Relaxed structures: Fm-3m PbSe(111) on P-3m1 CaMg2As2(0001)

2 cells of PbSe(111) on 2 of CaMg2As2(0001), with [1-10] along [11-20]; the film is strained by −0.2% and −0.2% in the plane and +0.3% along its normal. The learned potential PET-MAD placed the film on the substrate, for up to three pairs of terminations. DFT then relaxed up to 6 Å on each side of the interface, with the rest of the substrate held and the rest of the film rigid, and the same atoms of each slab alone.

The strained slab of Fm-3m PbSe(111) alone (14 Pb and 14 Se atoms), relaxed in r2SCAN+rVV10:
28
Lattice="4.3354 0 0 0 7.5092 0 0 0 38.4" pbc="T T F"
Pb 2.166 3.849 7.11
Se 4.333 2.522 8.433
Se 2.164 6.184 8.557
Pb 4.332 5.038 10.229
Pb 2.164 1.233 10.389
Se 2.164 3.677 12.117
Se 4.332 7.505 12.056
Pb 4.332 2.467 13.867
Pb 2.164 6.222 13.867
Se 2.164 1.216 15.646
Se 4.332 4.97 15.646
Pb 2.164 3.719 17.426
Pb 4.332 7.473 17.426
Se 4.332 2.467 19.206
Se 2.164 6.222 19.206
Pb 2.164 1.216 20.986
Pb 4.332 4.97 20.986
Se 2.164 3.719 22.765
Se 4.332 7.473 22.765
Pb 4.332 2.467 24.545
Pb 2.164 6.222 24.545
Se 4.334 5.031 26.288
Se 2.167 1.159 26.361
Pb 0 7.461 28.049
Pb 2.167 3.662 28.19
Se 0.002 2.542 29.867
Se 2.169 6.127 29.998
Pb 0.001 4.845 31.372
